Relaxed structures from a DFT study of interstitial H near the interface of Al2O3 on GaN(0001)

They can include metastable forms and reference structures, such as a clean host or a free molecule. Learned potentials proposed many of the starting structures, and made any amorphous part.

A periodic cell (Al52Ga75H5N75O79, charge +1), relaxed in r2SCAN:
286
Lattice="11.4785 0 0 -0.4415 11.47 0 -0.3313 -0.3754 23.6772" pbc="T T T"
N 7.867 5.489 0.033
N 0.795 10.082 0.032
N 8.741 2.45 0.101
N 2.52 3.996 0.062
N 10.953 4.78 0.112
N 6.966 8.549 0.147
N 6.542 0.161 0.227
N 0.335 1.681 0.18
N 4.75 6.255 0.171
N 1.679 7.057 0.238
N 3.907 9.362 0.181
N 10.045 7.827 0.288
N 9.156 10.883 0.278
Ga 5.162 1.471 0.657
Ga 2.156 2.185 0.683
Ga 7.359 3.729 0.657
Ga 4.308 4.44 0.704
Ga 6.57 6.744 0.745
Ga 2.544 10.622 0.73
Ga 8.302 0.726 0.84
Ga 10.475 3.003 0.753
Ga 1.222 5.236 0.78
Ga 9.58 5.998 0.791
Ga 3.472 7.574 0.785
Ga 0.34 8.354 0.822
Ga 5.671 9.819 0.818
Ga 10.967 11.331 0.786
Ga 8.688 9.081 0.875
N 5.19 1.428 2.656
N 2.111 2.192 2.661
N 10.505 2.967 2.71
N 7.402 3.723 2.667
N 4.3 4.442 2.682
N 1.229 5.26 2.73
N 9.616 6.011 2.747
N 6.534 6.774 2.721
N 3.436 7.549 2.74
N 2.541 10.615 2.703
N 10.955 11.369 2.732
N 8.289 0.685 2.77
N 0.357 8.326 2.762
N 8.725 9.085 2.803
N 5.649 9.842 2.762
Ga 4.753 6.213 3.182
Ga 3.434 0.931 3.328
Ga 0.353 1.691 3.346
Ga 5.655 3.194 3.307
Ga 2.534 3.963 3.334
Ga 7.85 5.487 3.348
Ga 6.513 0.175 3.358
Ga 8.733 2.476 3.359
Ga 10.943 4.742 3.373
Ga 1.668 7.037 3.38
Ga 10.061 7.798 3.381
Ga 6.966 8.562 3.392
Ga 3.864 9.354 3.356
Ga 0.795 10.109 3.394
Ga 9.182 10.881 3.388
H 5.013 7.347 4.888
N 6.52 0.18 5.312
N 3.431 0.945 5.292
N 0.356 1.697 5.308
N 8.746 2.463 5.318
N 5.654 3.245 5.276
N 2.553 4.004 5.3
N 10.954 4.739 5.331
N 7.878 5.5 5.307
N 4.795 6.417 5.272
N 1.636 7.04 5.335
N 10.056 7.806 5.334
N 6.964 8.575 5.347
N 3.863 9.344 5.322
N 0.788 10.107 5.341
N 9.19 10.883 5.338
Ga 5.192 1.446 5.943
Ga 4.306 4.438 5.926
Ga -0.083 -0.079 5.99
Ga 8.294 0.678 5.961
Ga 2.106 2.201 5.968
Ga 10.513 2.957 5.977
Ga 7.428 3.728 5.955
Ga 1.218 5.258 5.992
Ga 9.641 6.017 5.968
Ga 6.668 6.786 6.025
Ga 3.31 7.624 6.031
Ga 0.322 8.333 5.99
Ga 8.754 9.102 5.973
Ga 5.636 9.874 5.97
Ga 2.543 10.644 5.971
N 4.326 4.54 7.838
N -0.067 -0.089 7.943
N 8.298 0.67 7.91
N 5.181 1.463 7.885
N 2.106 2.213 7.924
N 10.525 2.954 7.935
N 7.425 3.743 7.899
N 9.617 6.023 7.916
N 6.561 6.816 7.925
N 3.418 7.583 7.932
N 0.349 8.318 7.94
N 8.77 9.095 7.92
N 5.635 9.885 7.909
N 2.538 10.637 7.917
N 1.222 5.266 7.956
Ga 8.747 2.449 8.545
Ga 5.647 3.242 8.503
Ga 2.575 3.989 8.543
Ga 4.778 6.316 8.5
Ga 6.99 8.636 8.535
Ga 6.518 0.213 8.559
Ga 3.428 0.941 8.583
Ga 0.356 1.674 8.63
Ga 10.91 4.746 8.587
Ga 7.865 5.519 8.585
Ga 1.661 7.059 8.605
Ga 10.068 7.792 8.594
Ga 3.868 9.385 8.56
Ga 0.794 10.09 8.617
Ga 9.203 10.885 8.582
N 5.635 3.264 10.421
N 4.787 6.328 10.411
N 6.491 0.258 10.501
N 3.404 0.932 10.532
N 8.746 2.455 10.478
N 2.611 3.984 10.495
N 7.824 5.535 10.531
N 10.074 7.757 10.542
N 6.995 8.674 10.456
N 3.859 9.383 10.487
N 9.224 10.891 10.524
N 0.353 1.641 10.621
N 10.883 4.746 10.555
N 1.7 7.034 10.571
N 0.807 10.024 10.576
Ga 1.23 5.218 11.012
Ga 10.481 2.93 11.147
Ga 7.398 3.72 11.055
Ga 4.385 4.564 11.075
Ga 6.519 6.874 11.08
Ga 3.494 7.595 11.096
Ga 8.781 9.117 11.102
Ga 5.639 9.932 11.071
Ga 8.285 0.672 11.181
Ga 5.15 1.529 11.168
Ga 2.13 2.219 11.203
Ga 2.541 10.62 11.212
Ga 9.546 6.024 11.287
Ga 0.342 8.246 11.266
Ga -0.504 11.277 11.302
H 8.314 0.611 12.713
O 1.11 5.035 12.837
O 6.593 7.39 12.838
O 4.788 1.952 12.936
O 7.321 3.368 12.872
O 4.784 4.789 12.909
O 3.89 7.513 12.89
O 9.083 8.969 12.926
O 5.343 10.004 12.881
O 1.84 2.462 13.037
O 10.399 3.008 13.078
O 9.042 6.135 13.135
O -0.241 10.715 13.093
O 2.562 10.841 13.089
O 0.231 7.859 13.164
Al 5.609 3.316 13.745
Al 8.151 7.678 13.672
Al 0.513 3.597 13.793
Al 5.305 8.389 13.812
Al 8.732 2.905 13.887
Al 4.036 6.071 13.92
Al 0.845 6.385 13.942
Al 4.17 10.9 13.941
Al 10.577 9.209 14.078
Al 1.139 11.145 14.31
Al 2.85 2.406 14.518
O 8.658 1.333 14.748
O -0.281 5.235 14.826
O 2.436 6.202 14.759
Al 9.347 5.738 14.916
O 6.971 8.627 14.855
O 5.539 0.48 15.005
O 4.122 3.61 14.986
O 4.255 9.426 14.972
O 5.089 6.863 15.063
O 9.652 7.628 15.101
O 3.051 0.748 15.21
O 0.424 0.788 15.178
O 6.655 2.983 15.222
O 8.981 4.02 15.183
O 0.716 9.627 15.23
O 9.448 10.251 15.221
Al 10.15 0.508 15.371
O 1.368 3.149 15.354
Al 7.028 1.178 15.589
O 7.536 5.948 15.65
Al 7.964 9.647 15.946
Al 6.508 7.323 16.128
Al 7.463 4.227 16.284
Al 4.504 0.847 16.494
Al 2.429 6.502 16.506
Al 0.631 1.986 16.634
Al -0.147 5.078 16.631
O 7.255 11.1 16.559
Al 4.342 3.97 16.717
Al 4.077 9.166 16.661
O 10.33 1.459 16.839
O 2.597 8.223 16.848
O 0.748 6.524 16.884
Al 0.979 9.093 16.887
O 9.737 5.829 16.961
Al 9.623 7.614 17.02
O 7.973 8.277 17.085
O 6.147 1.449 17.204
O 3.811 2.374 17.267
O 5.919 4.533 17.358
O 3.224 5.217 17.414
O 5.333 8.061 17.35
O 10.769 8.906 17.434
O 0.014 3.571 17.509
O 3.98 10.761 17.458
O 8.501 3.825 17.771
Al 9.546 2.458 18.028
Al 7.139 0.372 18.078
O 1.517 1.404 18.122
O 1.558 9.856 18.472
Al 9.059 5.364 18.694
O 8.489 1.187 18.761
Al 3.284 2.316 18.95
O 9.697 7.225 19.005
Al 5.072 7.679 19.061
Al 10.27 9.308 19.113
Al 1.532 -0.021 19.203
Al 5.889 4.638 19.182
O 5.905 10.797 19.251
O -0.63 11.025 19.302
Al 0.307 3.471 19.38
O 2.135 3.678 19.362
Al 2.926 5.324 19.369
O 4.647 6.012 19.423
O 3.748 8.814 19.432
O 8.682 10.124 19.361
Al 4.091 10.656 19.356
O 10.559 2.201 19.496
O 10.7 4.96 19.459
O 1.67 6.644 19.454
O 3.394 0.605 19.601
Al 1.942 8.448 19.646
Al 9.862 0.503 19.676
O 4.805 3.271 19.659
O 7.529 5.209 19.7
Al -0.197 6.669 19.817
O 6.497 8.094 19.938
Al 7.111 9.689 19.863
O 0.113 8.508 20.079
O 1.579 -0.282 21.136
O 6.731 2.076 21.333
O 0.529 3.614 21.307
O 3.039 5.14 21.303
O 3.981 10.624 21.325
O 9.327 0.628 21.411
Al 5.239 2.931 21.528
O 5.803 4.763 21.535
O 2.039 8.646 21.471
O 3.409 2.284 21.553
O 8.957 3.853 21.574
Al 7.6 5.126 21.633
O 10.788 6.319 21.56
O 7.237 9.758 21.636
Al 3.166 0.456 21.665
O 8.02 6.915 21.725
O 4.831 7.637 21.749
O 10.025 9.259 21.742
Al 2.231 3.638 21.841
Al 0.474 9.588 21.755
Al 8.346 2.127 21.885
Al 10.603 4.517 21.899
Al 6.632 8.066 21.878
Al 4.478 5.891 21.974
Al 3.666 9.003 21.997
Al 9.628 7.523 22.136
Al 8.764 10.475 22.133
H -0.019 1.283 22.836
H 6.247 -0.247 22.882
H 1.337 6.71 22.895
N 3.093 0.505 23.646
N 5.268 2.849 23.64

A periodic cell (Al52Ga75H5N75O79, net moment 1 μB), relaxed in r2SCAN:
286
Lattice="11.4785 0 0 -0.4415 11.47 0 -0.3313 -0.3754 23.6772" pbc="T T T"
N 0.794 10.098 0.024
N 8.749 2.451 0.068
N 2.527 4.006 0.068
N 10.968 4.781 0.086
N 4.717 6.273 0.148
N 6.96 8.589 0.126
N 6.538 0.189 0.223
N 0.332 1.695 0.184
N 1.67 7.067 0.246
N 3.903 9.369 0.185
N 10.053 7.864 0.262
N 9.158 10.893 0.273
N 7.847 5.514 0.481
Ga 7.321 3.65 0.62
Ga 5.143 1.484 0.673
Ga 2.154 2.196 0.703
Ga 4.308 4.471 0.749
Ga 2.541 10.634 0.745
Ga 10.473 3.012 0.767
Ga 1.235 5.241 0.801
Ga 9.69 6.049 0.775
Ga 6.461 6.846 0.755
Ga 3.458 7.584 0.825
Ga 0.348 8.379 0.836
Ga 5.659 9.854 0.831
Ga 10.968 11.345 0.8
Ga 8.304 0.73 0.85
Ga 8.683 9.095 0.889
Ga 7.829 5.475 2.572
N 5.172 1.442 2.66
N 2.106 2.205 2.67
N 10.49 2.978 2.717
N 7.366 3.632 2.652
N 4.308 4.493 2.71
N 1.223 5.262 2.741
N 6.479 6.831 2.738
N 2.534 10.622 2.705
N 10.948 11.377 2.739
N 8.288 0.686 2.775
N 9.662 6.031 2.753
N 3.426 7.564 2.759
N 0.343 8.336 2.768
N 8.717 9.086 2.809
N 5.646 9.86 2.764
Ga 3.422 0.935 3.347
Ga 6.502 0.192 3.373
Ga 0.348 1.701 3.362
Ga 8.727 2.472 3.393
Ga 5.621 3.207 3.355
Ga 2.546 3.977 3.365
Ga 10.943 4.744 3.411
Ga 4.746 6.273 3.385
Ga 1.661 7.046 3.4
Ga 10.053 7.81 3.418
Ga 6.952 8.579 3.433
Ga 3.864 9.359 3.379
Ga 0.791 10.116 3.408
Ga 9.177 10.882 3.407
H 7.882 5.566 4.549
N 6.514 0.186 5.323
N 3.419 0.935 5.306
N 0.34 1.695 5.32
N 8.736 2.468 5.344
N 5.639 3.225 5.311
N 2.541 3.983 5.324
N 4.752 6.29 5.334
N 1.655 7.042 5.347
N 3.864 9.356 5.33
N 0.78 10.107 5.35
N 10.941 4.747 5.361
N 10.058 7.81 5.363
N 6.961 8.595 5.371
N 9.178 10.878 5.353
N 7.85 5.528 5.559
Ga 4.31 4.498 5.949
Ga 11.385 -0.084 5.999
Ga 8.283 0.673 5.981
Ga 5.176 1.443 5.963
Ga 2.099 2.199 5.979
Ga 10.506 2.96 6
Ga 7.39 3.688 6.011
Ga 1.23 5.258 6.002
Ga 9.669 6.041 6.044
Ga 6.483 6.839 6.019
Ga 3.418 7.571 5.966
Ga 0.346 8.328 6.002
Ga 8.741 9.095 6.003
Ga 5.625 9.881 5.978
Ga 2.54 10.629 5.982
N 8.283 0.666 7.935
N 5.168 1.449 7.909
N 2.09 2.196 7.941
N 7.404 3.729 7.948
N 4.312 4.51 7.891
N 6.527 6.824 7.946
N 3.418 7.573 7.913
N 8.758 9.089 7.949
N 5.625 9.887 7.926
N 2.527 10.625 7.93
N -0.084 -0.1 7.954
N 10.51 2.951 7.957
N 1.214 5.258 7.971
N 9.614 6.022 7.972
N 0.341 8.311 7.954
Ga 5.62 3.226 8.536
Ga 2.566 3.974 8.549
Ga 4.752 6.3 8.515
Ga 6.97 8.627 8.548
Ga 6.501 0.207 8.583
Ga 3.416 0.926 8.587
Ga 0.341 1.663 8.63
Ga 8.735 2.443 8.569
Ga 10.91 4.74 8.609
Ga 7.836 5.528 8.585
Ga 1.671 7.054 8.59
Ga 10.065 7.796 8.617
Ga 3.856 9.362 8.552
Ga 0.784 10.083 8.62
Ga 9.188 10.88 8.596
N 4.77 6.32 10.433
N 6.47 0.259 10.539
N 3.391 0.916 10.544
N 8.738 2.446 10.504
N 5.619 3.245 10.465
N 2.599 3.968 10.508
N 7.807 5.53 10.544
N 6.981 8.67 10.477
N 3.849 9.371 10.492
N 9.207 10.887 10.543
N 0.334 1.624 10.622
N 10.876 4.738 10.581
N 1.693 7.026 10.574
N 10.064 7.755 10.564
N 0.793 10.015 10.583
Ga 1.227 5.21 11.01
Ga 7.387 3.714 11.057
Ga 4.367 4.559 11.082
Ga 6.501 6.868 11.084
Ga 3.481 7.588 11.104
Ga 8.767 9.111 11.109
Ga 5.621 9.925 11.082
Ga 8.271 0.666 11.199
Ga 5.114 1.523 11.202
Ga 2.107 2.203 11.176
Ga 10.477 2.92 11.152
Ga 2.53 10.603 11.205
Ga 9.533 6.017 11.283
Ga 0.337 8.235 11.262
Ga -0.517 11.266 11.303
H 8.306 0.609 12.733
O 1.147 5.007 12.844
O 7.312 3.338 12.878
O 4.802 4.802 12.916
O 6.573 7.38 12.85
O 3.875 7.513 12.907
O 9.067 8.963 12.938
O 5.323 9.998 12.897
O 4.681 1.993 12.989
O 1.826 2.411 13.013
O 10.416 2.985 13.092
O 9.028 6.133 13.142
O -0.254 10.694 13.1
O 2.553 10.819 13.088
O 0.228 7.842 13.17
Al 5.613 3.332 13.745
Al 8.133 7.668 13.664
Al 0.551 3.556 13.782
Al 5.291 8.385 13.815
Al 8.745 2.886 13.873
Al 4.036 6.067 13.926
Al 0.859 6.367 13.925
Al 4.146 10.884 13.963
Al 10.57 9.185 14.071
Al 1.136 11.12 14.29
Al 2.945 2.357 14.405
O 8.677 1.329 14.766
O -0.27 5.23 14.816
O 2.436 6.201 14.771
Al 9.361 5.735 14.901
O 6.967 8.621 14.861
O 5.559 0.465 14.996
O 4.127 3.621 14.971
O 4.246 9.413 14.991
O 5.082 6.857 15.08
O 9.665 7.627 15.101
O 3.091 0.72 15.192
O 0.448 0.77 15.171
O 6.655 2.963 15.217
O 8.977 4.019 15.158
O 0.73 9.615 15.23
O 9.457 10.24 15.229
O 1.424 3.12 15.329
Al 10.174 0.494 15.363
Al 7.041 1.167 15.585
O 7.541 5.946 15.655
Al 7.969 9.639 15.94
Al 6.509 7.319 16.127
Al 7.466 4.215 16.248
Al 4.519 0.838 16.488
Al 2.432 6.499 16.512
Al 0.674 1.976 16.603
Al -0.124 5.063 16.605
O 7.257 11.087 16.558
Al 4.311 3.959 16.687
Al 4.083 9.158 16.678
O 10.368 1.431 16.837
O 9.757 5.824 16.922
O 0.759 6.499 16.917
O 2.601 8.216 16.868
Al 0.993 9.104 16.886
Al 9.637 7.617 17
O 7.985 8.271 17.083
O 6.158 1.439 17.203
O 3.824 2.364 17.266
O 5.903 4.517 17.297
O 3.231 5.213 17.415
O 5.346 8.06 17.361
O 10.785 8.903 17.429
O 0.016 3.555 17.482
O 3.993 10.758 17.464
O 8.516 3.811 17.733
Al 9.574 2.451 17.995
Al 7.151 0.362 18.073
O 1.534 1.408 18.122
O 1.566 9.863 18.472
Al 9.096 5.362 18.605
O 8.502 1.192 18.738
Al 3.275 2.31 18.941
O 9.697 7.202 18.976
Al 5.857 4.633 19.079
Al 5.082 7.681 19.07
Al 10.289 9.325 19.099
Al 1.547 -0.017 19.205
O 2.136 3.682 19.333
O 8.694 10.125 19.326
O 5.922 10.786 19.252
O -0.619 11.037 19.295
Al 0.318 3.469 19.361
O 10.704 4.954 19.426
Al 2.934 5.316 19.367
O 4.662 6.009 19.407
O 3.757 8.815 19.424
Al 4.104 10.657 19.362
O 10.559 2.21 19.49
O 1.685 6.64 19.465
O 3.408 0.604 19.594
O 7.508 5.237 19.554
Al 1.95 8.447 19.643
Al 9.867 0.508 19.659
O 4.808 3.297 19.654
Al -0.19 6.667 19.789
Al 7.134 9.674 19.846
O 6.523 8.075 19.938
O 0.116 8.5 20.058
O 1.585 -0.278 21.126
O 6.736 2.111 21.296
O 0.537 3.632 21.289
O 3.075 5.117 21.286
Al 7.613 5.15 21.347
O 3.984 10.624 21.322
O 9.32 0.633 21.388
O 3.402 2.288 21.526
Al 5.235 2.95 21.527
O 10.776 6.323 21.529
O 2.04 8.654 21.462
O 8.922 3.911 21.564
O 5.87 4.799 21.572
O 7.266 9.744 21.616
Al 3.168 0.461 21.673
O 4.831 7.645 21.727
O 10.025 9.265 21.713
O 8.007 6.857 21.752
Al 0.48 9.597 21.761
Al 8.344 2.133 21.866
Al 2.235 3.639 21.859
Al 10.61 4.53 21.888
Al 6.629 8.07 21.88
Al 4.49 5.898 21.971
Al 3.663 9.008 22.011
Al 9.628 7.531 22.118
Al 8.773 10.486 22.135
H -0.019 1.297 22.839
H 6.237 -0.222 22.879
H 1.341 6.721 22.902
N 3.086 0.514 23.64
N 5.236 2.862 23.603

A periodic cell (Al52Ga75H5N75O79, charge +1), relaxed in r2SCAN:
286
Lattice="11.4785 0 0 -0.4415 11.47 0 -0.3313 -0.3754 23.6772" pbc="T T T"
N 7.857 5.5 0.037
N 0.788 10.092 0.033
N 8.736 2.464 0.106
N 2.518 4.01 0.074
N 10.945 4.793 0.119
N 6.536 0.187 0.217
N 0.331 1.694 0.186
N 4.739 6.266 0.161
N 1.677 7.066 0.248
N 6.956 8.559 0.155
N 3.893 9.368 0.176
N 10.04 7.836 0.291
N 9.151 10.897 0.278
Ga 5.151 1.493 0.661
Ga 2.153 2.199 0.69
Ga 7.348 3.741 0.663
Ga 4.303 4.47 0.74
Ga 6.545 6.743 0.747
Ga 2.537 10.633 0.73
Ga 8.298 0.741 0.837
Ga 10.471 3.016 0.759
Ga 1.217 5.245 0.791
Ga 9.57 6.008 0.796
Ga 3.474 7.576 0.802
Ga 0.338 8.362 0.824
Ga 5.653 9.847 0.783
Ga 10.964 11.344 0.786
Ga 8.688 9.094 0.864
N 5.181 1.449 2.659
N 2.108 2.204 2.666
N 10.499 2.98 2.716
N 7.391 3.734 2.672
N 4.299 4.491 2.708
N 1.22 5.267 2.738
N 6.515 6.786 2.718
N 3.429 7.566 2.747
N 5.619 9.884 2.734
N 2.532 10.627 2.703
N 10.949 11.38 2.735
N 8.286 0.699 2.771
N 9.603 6.025 2.756
N 0.347 8.337 2.765
N 8.71 9.1 2.8
Ga 6.506 0.204 3.345
Ga 3.428 0.941 3.331
Ga 0.351 1.705 3.349
Ga 5.635 3.221 3.323
Ga 7.832 5.498 3.349
Ga 4.747 6.269 3.342
Ga 6.909 8.595 3.255
Ga 3.851 9.359 3.348
Ga 8.727 2.493 3.36
Ga 2.54 3.977 3.35
Ga 10.936 4.755 3.382
Ga 1.665 7.044 3.383
Ga 10.057 7.812 3.376
Ga 0.79 10.119 3.393
Ga 9.178 10.895 3.383
H 7.827 7.872 4.992
N 6.54 0.165 5.303
N 3.432 0.928 5.296
N 0.354 1.703 5.31
N 8.745 2.474 5.32
N 5.647 3.216 5.289
N 2.53 3.977 5.312
N 10.936 4.757 5.339
N 7.838 5.523 5.314
N 4.728 6.267 5.303
N 1.66 7.039 5.334
N 10.048 7.823 5.344
N 7.051 8.483 5.29
N 3.894 9.337 5.309
N 0.793 10.103 5.342
N 9.207 10.915 5.34
Ga 5.189 1.445 5.945
Ga 4.297 4.471 5.927
Ga -0.056 -0.061 5.997
Ga 8.302 0.699 5.968
Ga 2.109 2.197 5.973
Ga 10.514 2.968 5.981
Ga 7.41 3.727 5.953
Ga 1.222 5.255 5.989
Ga 9.611 6.021 5.981
Ga 6.452 6.683 6.011
Ga 3.421 7.553 5.955
Ga 0.357 8.317 5.988
Ga 5.598 9.916 5.971
Ga 2.551 10.626 5.971
Ga 8.878 9.191 6.067
N -0.064 -0.097 7.95
N 8.303 0.666 7.914
N 5.185 1.438 7.887
N 2.104 2.192 7.931
N 10.524 2.948 7.94
N 7.419 3.735 7.9
N 4.316 4.501 7.868
N 9.608 6.02 7.924
N 6.535 6.801 7.916
N 3.429 7.564 7.898
N 0.351 8.308 7.939
N 5.654 9.861 7.882
N 2.546 10.618 7.916
N 1.22 5.255 7.958
N 8.78 9.099 7.962
Ga 5.639 3.225 8.508
Ga 2.572 3.97 8.548
Ga 4.755 6.285 8.513
Ga 6.988 8.603 8.53
Ga 3.868 9.35 8.543
Ga 6.525 0.2 8.559
Ga 3.43 0.924 8.584
Ga 0.358 1.669 8.637
Ga 8.745 2.452 8.55
Ga 10.909 4.743 8.588
Ga 7.851 5.514 8.578
Ga 1.678 7.049 8.583
Ga 10.083 7.775 8.612
Ga 0.8 10.079 8.62
Ga 9.209 10.9 8.614
N 5.636 3.248 10.429
N 4.782 6.314 10.423
N 6.994 8.66 10.45
N 6.493 0.24 10.495
N 3.405 0.92 10.534
N 8.744 2.447 10.483
N 2.604 3.97 10.505
N 7.818 5.529 10.529
N 3.863 9.37 10.474
N 9.223 10.889 10.544
N 0.351 1.633 10.627
N 10.879 4.74 10.557
N 1.701 7.027 10.561
N 10.075 7.75 10.552
N 0.807 10.016 10.578
Ga 1.229 5.212 11.011
Ga 7.395 3.713 11.058
Ga 4.379 4.547 11.079
Ga 6.513 6.862 11.085
Ga 3.492 7.585 11.095
Ga 8.778 9.108 11.106
Ga 5.638 9.918 11.07
Ga 8.279 0.668 11.191
Ga 5.152 1.514 11.169
Ga 2.13 2.208 11.209
Ga 10.48 2.924 11.152
Ga 2.545 10.608 11.21
Ga 9.54 6.015 11.291
Ga 0.346 8.236 11.267
Ga -0.5 11.271 11.312
H 8.285 0.604 12.723
O 1.107 5.031 12.838
O 6.588 7.393 12.839
O 4.797 1.93 12.94
O 7.321 3.365 12.876
O 4.782 4.779 12.915
O 3.887 7.514 12.891
O 9.078 8.964 12.929
O 5.335 10.007 12.878
O 1.839 2.453 13.042
O 10.398 3.004 13.083
O 9.036 6.131 13.138
O -0.243 10.709 13.099
O 2.558 10.834 13.086
O 0.23 7.853 13.164
Al 5.607 3.304 13.747
Al 8.145 7.675 13.675
Al 0.513 3.593 13.795
Al 5.298 8.395 13.814
Al 8.73 2.906 13.893
Al 4.038 6.07 13.917
Al 0.846 6.38 13.944
Al 4.165 10.913 13.942
Al 10.574 9.203 14.082
Al 1.138 11.135 14.313
Al 2.846 2.397 14.525
O 8.66 1.331 14.751
O -0.282 5.233 14.829
O 2.438 6.196 14.757
Al 9.347 5.738 14.919
O 6.966 8.63 14.857
O 5.545 0.478 15.013
O 4.123 3.593 14.989
O 4.252 9.433 14.972
O 5.085 6.865 15.065
O 9.648 7.628 15.102
O 3.058 0.737 15.207
O 0.428 0.781 15.187
O 6.658 2.981 15.225
O 8.979 4.022 15.188
O 0.713 9.616 15.231
O 9.445 10.251 15.222
Al 10.152 0.507 15.374
O 1.367 3.145 15.356
Al 7.032 1.179 15.595
O 7.533 5.952 15.653
Al 7.96 9.65 15.947
Al 6.503 7.326 16.131
Al 7.46 4.23 16.287
Al 4.507 0.847 16.5
Al 2.433 6.505 16.502
Al 0.628 1.989 16.639
Al -0.146 5.087 16.635
O 7.256 11.103 16.566
Al 4.338 3.967 16.719
Al 4.077 9.172 16.662
O 10.327 1.467 16.838
O 2.602 8.225 16.849
O 0.748 6.54 16.87
Al 0.974 9.078 16.887
O 9.737 5.832 16.963
Al 9.616 7.617 17.022
O 7.968 8.28 17.086
O 6.148 1.453 17.209
O 3.808 2.372 17.272
O 5.915 4.534 17.359
O 3.219 5.216 17.412
O 5.33 8.066 17.352
O 10.761 8.909 17.434
O 0.015 3.58 17.51
O 3.979 10.764 17.464
O 8.497 3.831 17.774
Al 9.543 2.464 18.03
Al 7.139 0.376 18.084
O 1.514 1.405 18.123
O 1.551 9.854 18.47
Al 9.055 5.369 18.697
O 8.487 1.194 18.764
Al 3.28 2.32 18.956
O 9.689 7.227 19.006
Al 5.066 7.684 19.063
Al 10.265 9.315 19.112
Al 1.529 -0.02 19.201
Al 5.883 4.642 19.185
O 5.902 10.803 19.258
O -0.635 11.031 19.302
Al 0.304 3.479 19.384
O 2.13 3.682 19.359
Al 2.919 5.326 19.37
O 4.64 6.017 19.422
O 1.661 6.647 19.45
O 3.742 8.819 19.437
O 8.678 10.13 19.367
Al 4.088 10.661 19.362
O 10.557 2.208 19.497
O 10.696 4.966 19.46
O 3.389 0.608 19.604
Al 1.935 8.45 19.646
Al 9.86 0.511 19.68
O 4.799 3.276 19.663
O 7.523 5.215 19.702
Al -0.205 6.675 19.82
O 6.493 8.099 19.94
Al 7.107 9.693 19.866
O 0.104 8.512 20.08
O 1.573 -0.279 21.136
O 6.722 2.084 21.345
O 0.526 3.623 21.313
O 3.031 5.146 21.3
O 3.974 10.629 21.328
O 9.321 0.638 21.414
Al 5.229 2.943 21.538
O 5.797 4.773 21.534
O 2.028 8.648 21.47
O 3.401 2.291 21.555
O 8.952 3.862 21.578
Al 7.593 5.134 21.636
O 10.782 6.326 21.563
O 7.233 9.762 21.64
Al 3.159 0.463 21.667
O 8.014 6.922 21.73
O 4.826 7.645 21.747
O 10.019 9.266 21.746
Al 0.467 9.593 21.757
Al 8.34 2.138 21.89
Al 2.227 3.647 21.855
Al 10.599 4.524 21.906
Al 6.625 8.072 21.881
Al 4.469 5.899 21.971
Al 3.655 9.005 21.993
Al 9.623 7.53 22.138
Al 8.759 10.484 22.133
H -0.022 1.298 22.841
H 6.241 -0.205 22.873
H 1.34 6.717 22.904
N 3.086 0.516 23.649
N 5.255 2.871 23.649
